Relaxed structures from a DFT study of one W atom on free-standing graphene with a six-atom hole (one ring) whose 6 rim atoms each carry one H

They can include metastable forms and reference structures, such as a clean host or a free molecule. Learned potentials proposed many of the starting structures, and made any amorphous part.

A slab (C66H6W, net moment 2 μB), relaxed in r2SCAN+rVV10:
73
Lattice="14.7285 0 0 -7.3642 12.7552 0 0 0 14" pbc="T T F"
H 7.447 10.77 5.811
H 5.616 11.827 5.812
C 6.129 9.189 6.504
C 4.907 9.895 6.504
C 7.37 9.952 6.532
C 4.947 11.351 6.533
C 4.914 7.079 6.732
C 7.369 7.088 6.744
C 3.686 7.788 6.732
C 6.142 7.777 6.667
C 3.677 9.2 6.668
C 8.615 9.21 6.7
C 2.467 9.919 6.745
C 3.681 12.058 6.701
C 8.595 0.716 6.847
C 11.043 0.721 6.781
H 13.163 0.889 6.827
C 9.815 1.429 6.833
C 12.238 1.446 6.828
C 6.146 4.965 6.835
C 4.917 5.668 6.816
C 7.372 5.678 6.814
C 2.464 7.085 6.816
C 9.837 7.094 6.834
C -3.665 7.794 6.846
C 1.24 7.798 6.835
C 8.608 7.814 6.765
C -3.657 9.207 6.832
C 1.245 9.216 6.814
C -4.884 9.917 6.779
C -4.854 11.314 6.825
C 2.477 11.354 6.765
H -5.799 11.836 6.824
C 1.239 12.058 6.834
C 3.692 0.726 6.942
C 6.15 0.716 6.891
C 4.923 1.425 6.916
C 7.367 1.425 6.875
C 4.921 2.84 6.909
C 7.37 2.844 6.873
C 9.825 2.843 6.865
C 12.273 2.825 6.892
C 3.696 3.549 6.925
C -1.205 3.553 6.944
C 6.149 3.551 6.876
C 8.596 3.557 6.867
C 11.049 3.55 6.882
C -1.214 4.969 6.917
C 1.239 4.968 6.925
C 3.692 4.965 6.875
C 8.601 4.967 6.853
C 11.054 4.968 6.885
C -2.442 5.676 6.892
C 0.012 5.674 6.91
C 2.467 5.672 6.875
C 9.832 5.678 6.86
C -2.436 7.085 6.875
C 0.014 7.093 6.877
C -1.209 7.797 6.874
C -1.204 9.215 6.867
C -2.437 9.923 6.864
C 0.014 9.924 6.853
C -2.437 11.336 6.881
C 0.014 11.346 6.859
C -3.677 12.034 6.89
C -1.212 12.05 6.884
C 2.514 1.447 7.002
C 2.477 2.835 6.982
C 0.009 2.893 7.003
C 1.229 3.555 6.982
H 1.585 0.906 7.059
H 0.006 1.818 7.061
W 6.284 10.868 8.189

A slab (C66H6W), relaxed in r2SCAN+rVV10:
73
Lattice="14.7285 0 0 -7.3642 12.7552 0 0 0 14" pbc="T T F"
H 1.575 0.911 5.843
H 7.362 10.936 5.846
C 3.69 0.721 5.9
C 2.507 1.446 5.9
C 4.918 1.421 5.949
C -2.452 7.09 5.929
C 0.003 7.091 5.923
C 2.458 7.084 5.939
C -3.676 7.789 5.916
C -1.221 7.797 5.909
C 1.227 7.795 5.92
C 8.592 7.786 5.95
C -3.674 9.207 5.88
C -1.222 9.209 5.892
C 1.224 9.207 5.924
C 8.584 9.198 5.902
C -4.893 9.922 5.872
C -2.45 9.918 5.877
C 0.001 9.914 5.909
C 7.366 9.861 5.902
C -4.857 11.307 5.863
C -2.446 11.333 5.88
C -0.002 11.334 5.929
H -5.788 11.846 5.87
C -3.675 12.032 5.872
C -1.22 12.044 5.916
C 6.147 0.708 5.96
C 8.581 0.694 6.029
C 7.365 1.411 6.023
C 2.471 2.829 5.96
C 4.913 2.835 5.975
C 1.218 3.548 6.012
C 3.69 3.545 5.972
C 6.142 3.547 6.017
C -1.222 4.974 6.018
C 1.228 4.965 5.973
C 3.685 4.964 5.976
C 6.139 4.959 6.015
C 11.053 4.976 6.029
C -2.451 5.678 5.985
C 0.004 5.672 5.966
C 2.459 5.671 5.955
C 4.907 5.67 5.988
C 7.363 5.663 6.017
C 9.825 5.671 6.023
C 4.907 7.081 5.977
C 7.365 7.083 5.976
C 9.825 7.078 5.96
C 3.682 7.79 5.955
C 6.139 7.786 5.974
C 3.679 9.209 5.974
C 6.15 9.201 5.962
C 2.454 9.916 5.967
C 4.901 9.926 6.014
C 2.445 11.327 6.019
C 1.221 12.038 5.985
C 9.816 1.391 6.127
C 7.365 2.841 6.068
C 0.005 2.888 6.123
C -1.21 3.561 6.135
C 8.575 3.553 6.147
C 11.068 3.558 6.128
C 8.586 4.956 6.068
C 4.866 11.307 6.125
C 3.675 12.022 6.136
C 11.029 0.693 6.238
H -0.008 1.812 6.192
C 12.279 2.857 6.238
H 5.791 11.856 6.194
C 9.816 2.836 6.281
C 12.203 1.458 6.625
H 13.121 0.928 6.818
W 10.901 2.21 8.157

A slab (C66H6W, net moment 2 μB), relaxed in r2SCAN+rVV10:
73
Lattice="14.7285 0 0 -7.3642 12.7552 0 0 0 14" pbc="T T F"
H 7.272 10.797 5.806
H -5.626 11.861 5.831
C 8.592 9.216 6.501
C -4.914 9.922 6.503
C 7.351 9.977 6.526
C -4.95 11.375 6.539
C 7.353 7.114 6.74
C 9.807 7.104 6.731
C -3.693 7.812 6.732
C 8.579 7.802 6.664
C -3.683 9.226 6.668
C 6.106 9.234 6.692
C -2.474 9.942 6.749
C -3.687 12.082 6.706
C 3.68 0.747 6.787
C 6.128 0.74 6.848
H 1.561 0.914 6.845
C 2.485 1.47 6.842
C 4.908 1.453 6.836
C 8.576 4.991 6.834
C 7.35 5.703 6.811
C 9.805 5.694 6.816
C -2.471 7.11 6.82
C 4.885 7.12 6.831
C -1.247 7.822 6.839
C 3.658 7.818 6.846
C 6.113 7.839 6.76
C -1.251 9.24 6.819
C 3.65 9.231 6.83
C 4.876 9.94 6.771
C 4.847 11.339 6.817
C -2.483 11.379 6.769
H 5.791 11.861 6.807
C -1.245 12.083 6.837
C 8.573 0.741 6.891
C 11.03 0.751 6.945
C 7.356 1.449 6.874
C 9.799 1.45 6.917
C 2.45 2.85 6.903
C 4.898 2.869 6.867
C 7.353 2.87 6.872
C 9.802 2.865 6.911
C 3.674 3.574 6.887
C 6.127 3.582 6.867
C 8.573 3.576 6.876
C 11.026 3.573 6.931
C -1.245 4.992 6.936
C 1.208 4.993 6.927
C 3.669 4.993 6.888
C 6.122 4.992 6.851
C 11.031 4.99 6.88
C -2.474 5.696 6.882
C -0.019 5.697 6.918
C 2.435 5.7 6.897
C 4.89 5.702 6.859
C -0.021 7.117 6.882
C 2.43 7.109 6.878
C 1.202 7.82 6.877
C 1.197 9.24 6.869
C -0.021 9.947 6.856
C 2.43 9.946 6.863
C -0.02 11.371 6.861
C 2.43 11.36 6.881
C 1.205 12.073 6.885
C 3.67 12.057 6.887
C 12.207 1.47 7.012
C -0.014 2.916 7.016
C 12.245 2.86 6.992
C -1.236 3.579 6.995
C 1.198 3.576 6.956
H 13.137 0.93 7.074
H -0.011 1.841 7.072
W 8.434 10.874 8.194

A slab (C66H6W), relaxed in r2SCAN+rVV10:
73
Lattice="14.7285 0 0 -7.3642 12.7552 0 0 0 14" pbc="T T F"
H 6.085 10.543 5.629
H 0.068 0.12 6.649
W 6.582 11.405 6.997
C 7.356 9.914 7.957
C 4.906 11.328 7.959
C 6.124 7.772 8.13
C 3.667 9.191 8.13
C 6.116 9.183 8.114
C 8.591 9.217 8.147
C 4.893 9.889 8.115
C 8.587 0.708 8.238
C 11.038 0.716 8.222
C 7.36 1.417 8.249
C 9.807 1.422 8.238
C 7.362 2.837 8.247
C 9.815 2.837 8.247
C 6.139 3.545 8.248
C 8.586 3.549 8.244
C 11.039 3.545 8.249
C 6.135 4.957 8.224
C 8.588 4.96 8.231
C 11.042 4.964 8.249
C 4.903 5.659 8.219
C 7.361 5.67 8.206
C 9.817 5.673 8.238
C -2.454 7.083 8.246
C -0.001 7.089 8.246
C 2.448 7.077 8.218
C 4.898 7.07 8.172
C 7.357 7.082 8.165
C 9.818 7.09 8.232
C -3.682 7.792 8.235
C -1.226 7.795 8.244
C 1.224 7.793 8.221
C 3.673 7.778 8.172
C 8.586 7.808 8.193
C -3.674 9.206 8.233
C -1.221 9.211 8.24
C 1.228 9.211 8.204
C -4.901 9.919 8.217
C -2.453 9.919 8.243
C 0 9.919 8.229
C 2.453 9.913 8.164
C -2.451 11.334 8.246
C 0.003 11.339 8.238
C 2.467 11.341 8.195
C -1.224 12.045 8.249
C 1.23 12.049 8.234
C 3.685 12.05 8.151
C 3.682 0.723 8.29
C 6.14 0.709 8.259
H 1.57 0.905 8.295
C 2.501 1.444 8.303
C 4.913 1.42 8.275
C 12.228 1.439 8.282
H -0.003 1.813 8.305
C 2.465 2.829 8.297
C 4.91 2.834 8.269
C 12.264 2.823 8.274
C -0.002 2.889 8.307
C 3.685 3.543 8.276
C -1.217 3.551 8.293
C 1.216 3.55 8.297
C -1.229 4.966 8.275
C 1.224 4.964 8.275
C 3.68 4.958 8.251
C -2.458 5.673 8.257
C -0.002 5.67 8.267
C 2.452 5.666 8.25
C -4.869 11.31 8.276
C -3.689 12.034 8.269
H 13.146 0.872 8.371
H -5.82 11.822 8.364

A slab (C66H6W), relaxed in r2SCAN+rVV10:
73
Lattice="14.7285 0 0 -7.3642 12.7552 0 0 0 14" pbc="T T F"
H 7.177 12.712 5.565
H -5.771 11.809 6.376
C -4.876 11.269 6.694
C 8.555 9.175 6.821
C -4.921 9.884 6.794
C -3.702 12 6.829
C 3.664 0.688 6.874
C 6.122 0.671 6.947
C 2.482 1.409 6.936
C 4.895 1.385 6.913
C 4.89 2.798 6.937
C 6.121 3.508 6.946
C 6.118 4.92 6.944
C 7.344 5.626 6.93
C 7.343 7.045 6.906
C 9.798 7.048 6.921
C 6.111 7.744 6.932
C 8.565 7.758 6.875
C 6.118 9.15 6.937
C -3.701 9.174 6.906
C -2.478 9.885 6.946
C 7.334 9.869 6.866
C -2.475 11.299 6.929
C 8.567 0.67 7.036
H 1.55 0.867 6.974
C 7.345 1.378 6.979
C 2.445 2.793 6.984
C 7.345 2.8 6.964
C 9.798 2.797 7.046
C 3.666 3.507 6.963
C 8.568 3.508 6.984
C 3.66 4.926 6.985
C 8.569 4.921 6.952
C 11.023 4.929 7.023
C 2.433 5.634 7.022
C 4.883 5.629 6.963
C 9.799 5.634 6.961
C 2.431 7.044 7.029
C 4.879 7.039 6.971
C -2.482 7.051 7.014
C 3.654 7.746 7.01
C -3.705 7.755 6.95
C -1.25 7.762 7.029
C 1.2 7.76 7.046
C -1.248 9.175 7.006
C 3.649 9.166 7.04
C -0.025 9.882 7.034
C 4.863 9.874 7.03
C -0.022 11.304 7.026
W 6.833 11.838 6.991
C -1.245 12.012 6.974
C 9.794 1.383 7.082
H -0.023 1.778 7.097
C -0.022 2.855 7.114
C 1.195 3.515 7.058
C 11.021 3.508 7.072
C -1.25 4.933 7.1
C 1.202 4.93 7.058
C -2.482 5.639 7.053
C -0.024 5.635 7.074
C -0.024 7.056 7.052
C 1.198 9.174 7.052
C 2.428 9.883 7.069
C 2.434 11.298 7.101
C 4.878 11.288 7.103
C 1.203 12.01 7.062
C 11.018 0.681 7.192
C 12.241 2.795 7.182
C -1.239 3.519 7.153
C 3.667 11.997 7.154
C 12.194 1.411 7.306
H 13.106 0.902 7.623
H 7.405 12.545 8.435

A slab (C66H6W, net moment 2 μB), relaxed in r2SCAN+rVV10:
73
Lattice="14.7285 0 0 -7.3642 12.7552 0 0 0 14" pbc="T T F"
H 13.142 0.866 5.644
H -5.824 11.815 5.625
C 3.679 0.718 5.673
C 6.137 0.704 5.716
H 1.567 0.9 5.651
C 2.498 1.439 5.656
C 4.91 1.415 5.694
C 7.356 1.412 5.733
C 12.225 1.435 5.73
H -0.006 1.809 5.681
C 2.462 2.824 5.674
C 4.907 2.829 5.706
C 7.358 2.832 5.739
C 12.261 2.818 5.735
C -0.005 2.884 5.685
C -1.22 3.546 5.71
C 1.213 3.545 5.686
C 3.682 3.538 5.701
C 6.135 3.54 5.735
C -1.232 4.961 5.73
C 1.221 4.959 5.717
C 3.676 4.953 5.735
C -0.005 5.665 5.732
C 2.449 5.662 5.74
C -1.224 9.206 5.75
C -2.456 9.915 5.742
C -4.872 11.305 5.707
C -2.454 11.329 5.729
C 0 11.334 5.745
C -3.692 12.029 5.702
C -1.227 12.04 5.727
C 8.584 0.703 5.751
C 11.035 0.711 5.783
C 9.804 1.417 5.761
C 9.812 2.832 5.755
C 8.582 3.544 5.753
C 11.036 3.54 5.758
C 6.132 4.952 5.767
C 8.585 4.955 5.769
C 11.038 4.959 5.758
C -2.461 5.668 5.75
C 4.9 5.655 5.772
C 7.358 5.666 5.792
C 9.814 5.668 5.767
C -2.457 7.078 5.756
C -0.004 7.084 5.753
C 2.445 7.072 5.777
C 4.895 7.066 5.825
C 7.353 7.077 5.837
C 9.815 7.086 5.771
C -3.685 7.787 5.765
C -1.229 7.79 5.754
C 1.221 7.788 5.775
C 3.669 7.773 5.826
C 8.583 7.803 5.809
C -3.677 9.201 5.758
C 1.225 9.206 5.79
C -4.904 9.914 5.774
C -0.003 9.914 5.759
C 2.45 9.908 5.833
C 2.464 11.336 5.802
C 1.227 12.044 5.755
C 6.121 7.767 5.872
C 3.664 9.186 5.871
C 6.113 9.178 5.889
C 8.589 9.212 5.852
C 4.89 9.884 5.89
C 3.681 12.045 5.852
C 7.353 9.909 6.044
C 4.903 11.324 6.046
W 6.581 11.4 7.005
H 0.072 0.114 7.345
H 6.088 10.538 8.375

A slab (C66H6W), relaxed in r2SCAN+rVV10:
73
Lattice="14.7285 0 0 -7.3642 12.7552 0 0 0 14" pbc="T T F"
H 6.081 10.541 5.624
H 0.064 0.114 6.656
W 6.578 11.397 6.997
C 7.35 9.904 7.954
C 4.9 11.318 7.957
C 6.118 7.761 8.125
C 3.661 9.18 8.126
C 6.11 9.172 8.108
C 8.585 9.206 8.147
C 4.887 9.878 8.109
C 8.581 0.697 8.248
C 11.032 0.705 8.228
C 9.801 1.411 8.247
C 6.129 4.946 8.232
C 8.582 4.949 8.238
C 4.897 5.649 8.226
C 7.355 5.66 8.209
C 9.811 5.663 8.245
C 2.442 7.066 8.223
C 4.892 7.06 8.172
C 7.35 7.071 8.163
C 9.811 7.08 8.235
C -3.689 7.781 8.24
C 1.217 7.782 8.227
C 3.666 7.767 8.171
C 8.58 7.797 8.192
C -3.68 9.195 8.24
C -1.227 9.2 8.248
C 1.222 9.2 8.207
C -4.907 9.908 8.222
C -0.006 9.908 8.236
C 2.446 9.902 8.164
C -0.003 11.329 8.247
C 2.461 11.33 8.197
C 1.224 12.038 8.241
C 3.678 12.039 8.152
C 3.676 0.712 8.318
C 6.134 0.698 8.276
H 1.564 0.894 8.339
C 2.495 1.433 8.339
C 4.907 1.409 8.298
C 7.353 1.407 8.263
C 12.222 1.428 8.291
H -0.009 1.802 8.345
C 2.459 2.818 8.329
C 4.904 2.823 8.29
C 7.355 2.826 8.261
C 9.809 2.826 8.258
C 12.258 2.812 8.289
C -0.008 2.878 8.339
C -1.223 3.54 8.315
C 1.21 3.539 8.327
C 3.679 3.532 8.3
C 6.132 3.534 8.263
C 8.579 3.538 8.254
C 11.033 3.534 8.262
C 3.673 4.947 8.266
C -1.235 4.955 8.292
C 1.218 4.953 8.295
C 11.035 4.953 8.26
C -2.464 5.662 8.269
C -0.009 5.66 8.283
C 2.446 5.656 8.264
C -2.46 7.072 8.255
C -0.007 7.078 8.255
C -1.232 7.784 8.252
C -2.459 9.909 8.253
C -4.876 11.299 8.288
C -2.458 11.323 8.261
C -3.696 12.023 8.289
C -1.23 12.034 8.263
H 13.139 0.86 8.376
H -5.827 11.809 8.374

A slab (C66H6W), relaxed in r2SCAN+rVV10:
73
Lattice="14.7285 0 0 -7.3642 12.7552 0 0 0 14" pbc="T T F"
H 1.562 0.858 5.616
H 5.797 11.808 5.625
C 8.566 0.696 5.728
C 11.025 0.71 5.686
H 13.136 0.891 5.662
C 2.48 1.426 5.706
C 7.346 1.403 5.741
C 9.793 1.407 5.706
C 12.205 1.43 5.663
H -0.018 1.8 5.653
C 2.443 2.811 5.709
C 4.892 2.823 5.744
C 7.345 2.824 5.742
C 9.797 2.821 5.711
C 12.242 2.816 5.67
C -0.019 2.875 5.658
C -1.238 3.537 5.669
C 1.196 3.537 5.681
C 3.667 3.531 5.738
C 6.121 3.535 5.747
C 8.568 3.531 5.737
C 11.021 3.529 5.699
C 11.027 4.946 5.727
C -1.245 4.95 5.698
C 1.208 4.953 5.704
C 3.666 4.951 5.737
C -2.474 5.653 5.727
C -0.019 5.657 5.71
C 2.436 5.659 5.727
C -0.02 7.076 5.736
C 2.433 7.071 5.741
C 1.204 7.781 5.741
C 1.2 9.198 5.747
C 2.431 9.906 5.746
C 2.43 11.321 5.741
C 4.846 11.297 5.712
C 1.201 12.032 5.739
C 3.666 12.02 5.714
C 3.668 0.704 5.773
C 6.12 0.694 5.755
C 4.899 1.408 5.757
C 6.119 4.947 5.758
C 8.571 4.944 5.762
C 9.803 5.647 5.764
C 4.89 5.66 5.751
C 7.345 5.656 5.783
C -2.47 7.064 5.764
C 4.89 7.077 5.759
C 7.349 7.069 5.826
C 9.809 7.058 5.816
C -3.695 7.765 5.815
C -1.245 7.779 5.761
C 3.661 7.778 5.756
C 6.121 7.794 5.8
C -1.249 9.197 5.782
C 3.653 9.193 5.759
C 6.118 9.204 5.849
C -2.474 9.9 5.824
C -0.021 9.905 5.758
C 4.879 9.906 5.777
C -2.488 11.327 5.797
C -0.025 11.326 5.751
C -3.707 12.034 5.845
C -1.251 12.035 5.758
C 8.582 7.76 5.863
C -3.689 9.179 5.862
C 8.588 9.17 5.893
C -4.913 9.878 5.892
C 7.351 9.899 6.038
C -4.925 11.315 6.035
W 8.109 11.42 6.985
H 14.623 0.137 7.308
H 8.585 10.596 8.384

A slab (C66H6W, net moment 2 μB), relaxed in r2SCAN+rVV10:
73
Lattice="14.7285 0 0 -7.3642 12.7552 0 0 0 14" pbc="T T F"
H 6.091 10.551 5.627
H 0.07 0.121 6.663
W 6.584 11.404 7.003
C 7.353 9.908 7.96
C 4.903 11.323 7.958
C 6.121 7.767 8.133
C 3.664 9.185 8.132
C 6.113 9.177 8.115
C 4.889 9.884 8.114
C 3.681 12.044 8.149
C 8.584 0.702 8.237
C 11.035 0.71 8.219
C 7.356 1.412 8.249
C 9.804 1.416 8.235
C 7.358 2.831 8.248
C 9.812 2.831 8.246
C 8.582 3.544 8.244
C 11.036 3.539 8.249
C 6.132 4.952 8.228
C 8.585 4.955 8.232
C 4.9 5.654 8.226
C 7.358 5.665 8.208
C 9.814 5.668 8.24
C -2.457 7.078 8.25
C 2.445 7.072 8.225
C 4.895 7.065 8.177
C 7.353 7.076 8.167
C 9.814 7.085 8.234
C -3.686 7.786 8.238
C -1.229 7.789 8.248
C 1.22 7.787 8.227
C 3.669 7.773 8.177
C 8.583 7.803 8.196
C -3.677 9.2 8.237
C -1.224 9.206 8.244
C 1.225 9.205 8.207
C 8.588 9.211 8.151
C -4.904 9.913 8.222
C -2.456 9.914 8.246
C -0.004 9.913 8.232
C 2.449 9.907 8.166
C 0 11.334 8.239
C 2.464 11.335 8.194
C 1.227 12.043 8.233
C 3.679 0.717 8.301
C 6.137 0.704 8.261
H 1.567 0.899 8.316
C 2.498 1.438 8.318
C 4.91 1.414 8.282
C 12.224 1.434 8.28
H -0.006 1.808 8.314
C 2.461 2.824 8.31
C 4.907 2.829 8.276
C 12.261 2.817 8.275
C -0.005 2.883 8.317
C -1.22 3.545 8.299
C 1.213 3.545 8.31
C 3.682 3.537 8.286
C 6.135 3.539 8.252
C -1.232 4.96 8.281
C 1.22 4.958 8.286
C 3.676 4.952 8.26
C 11.038 4.958 8.251
C -2.461 5.667 8.261
C -0.006 5.665 8.275
C 2.449 5.661 8.26
C -0.005 7.084 8.252
C -4.873 11.305 8.283
C -2.455 11.328 8.25
C -3.693 12.028 8.277
C -1.227 12.04 8.251
H 13.142 0.866 8.369
H -5.823 11.816 8.373

A slab (C66H6W), relaxed in r2SCAN+rVV10:
73
Lattice="14.7285 0 0 -7.3642 12.7552 0 0 0 14" pbc="T T F"
H -7.18 12.687 5.565
H 5.755 11.8 6.369
C 4.857 11.265 6.688
C 11.045 0.686 6.843
C 6.155 9.173 6.842
C 4.902 9.882 6.803
C 3.683 11.998 6.812
C 8.587 0.67 6.946
H 13.161 0.869 6.895
C 9.815 1.383 6.898
C 12.228 1.408 6.882
C 9.82 2.796 6.925
C 12.265 2.792 6.942
C 8.588 3.507 6.948
C 11.044 3.506 6.942
C 7.365 5.625 6.947
C 4.912 7.046 6.936
C 7.367 7.043 6.929
C 6.144 7.756 6.896
C 3.682 9.172 6.914
C 2.459 9.883 6.949
C 7.375 9.868 6.894
C 2.456 11.297 6.924
C 7.364 1.376 6.986
H 0.006 1.775 7.035
C 7.364 2.798 6.971
C -1.213 3.514 7.018
C 6.142 3.506 6.996
C -1.221 4.928 7.039
C 3.687 4.927 7.028
C 6.141 4.919 6.966
C 8.591 4.918 6.953
C 11.049 4.924 6.978
C -2.452 5.632 7.015
C 4.911 5.633 6.974
C 9.826 5.627 6.97
C -2.45 7.043 7.037
C 2.462 7.049 7.021
C 9.83 7.037 6.989
C -3.674 7.745 7.028
C 8.598 7.743 6.958
C 1.23 7.761 7.035
C 3.686 7.754 6.962
C 8.592 9.148 6.968
C 1.229 9.174 7.013
C 0.006 9.881 7.046
C 0.003 11.303 7.036
W 7.876 11.836 7.009
C 1.226 12.01 6.974
C 6.143 0.668 7.05
C 4.915 1.381 7.097
C 4.912 2.796 7.057
C 0.004 2.853 7.07
C 1.22 3.517 7.131
C 3.689 3.506 7.075
C 1.231 4.931 7.09
C 0.004 5.633 7.064
C 2.462 5.637 7.054
C 0.005 7.055 7.054
C -1.219 7.758 7.055
C -3.668 9.164 7.067
C -1.217 9.173 7.068
C -4.883 9.873 7.062
C -2.447 9.881 7.093
C -4.897 11.286 7.135
C -2.453 11.296 7.125
C -1.222 12.009 7.079
C 3.691 0.68 7.21
C 2.468 2.793 7.177
C -3.686 11.996 7.18
C 2.514 1.411 7.311
H 1.599 0.906 7.63
H 7.287 12.567 8.435

A slab (C66H6), relaxed in r2SCAN+rVV10:
72
Lattice="14.7285 0 0 -7.3642 12.7552 0 0 0 14" pbc="T T F"
H 7.362 10.936 6.942
H 5.788 11.845 6.944
C 3.684 0.721 7.024
C 6.14 0.706 7.003
C 8.583 0.706 6.989
C 11.039 0.721 6.985
H 13.153 0.906 7.003
C 2.503 1.445 7.043
C 4.913 1.42 7.015
C 7.362 1.413 6.997
C 9.81 1.42 6.989
C 12.221 1.445 7
C 2.467 2.83 7.04
C 4.909 2.834 7.016
C 7.362 2.837 6.998
C 9.815 2.834 6.996
C 12.257 2.83 7.012
C -0.002 2.892 7.045
C 3.687 3.545 7.024
C 6.139 3.544 7.004
C 8.584 3.544 6.995
C 11.037 3.544 7.003
C -1.22 3.552 7.027
C 1.215 3.552 7.041
C -1.229 4.966 7.018
C 1.224 4.966 7.025
C 3.682 4.964 7.013
C 6.138 4.957 6.997
C 8.586 4.957 6.992
C 11.042 4.964 7.002
C -2.461 5.672 7.005
C -0.003 5.67 7.017
C 2.456 5.672 7.013
C 4.905 5.668 6.998
C 7.362 5.662 6.988
C 9.818 5.668 6.992
C -2.459 7.084 6.998
C -0.003 7.09 7.005
C 2.454 7.084 6.998
C 4.904 7.08 6.984
C 7.362 7.082 6.977
C 9.82 7.08 6.986
C -3.683 7.788 6.989
C -1.227 7.795 6.999
C 1.221 7.795 6.997
C 3.677 7.788 6.984
C 6.135 7.785 6.972
C 8.588 7.786 6.976
C -3.678 9.208 6.988
C -1.225 9.208 6.995
C 1.22 9.208 6.989
C 3.673 9.207 6.972
C 6.144 9.2 6.958
C 8.579 9.199 6.968
C -4.898 9.922 6.982
C -2.456 9.918 6.994
C -0.003 9.915 6.992
C 2.45 9.918 6.978
C 4.893 9.922 6.958
C 7.362 9.86 6.953
C -4.862 11.307 6.995
C -2.451 11.332 7.001
C -0.003 11.338 6.992
C 2.446 11.332 6.978
C 4.856 11.307 6.955
H -5.794 11.845 6.995
C -3.68 12.031 7.008
C -1.224 12.046 7
C 1.219 12.046 6.987
C 3.675 12.031 6.971
H 1.571 0.907 7.056
H -0.002 1.816 7.058
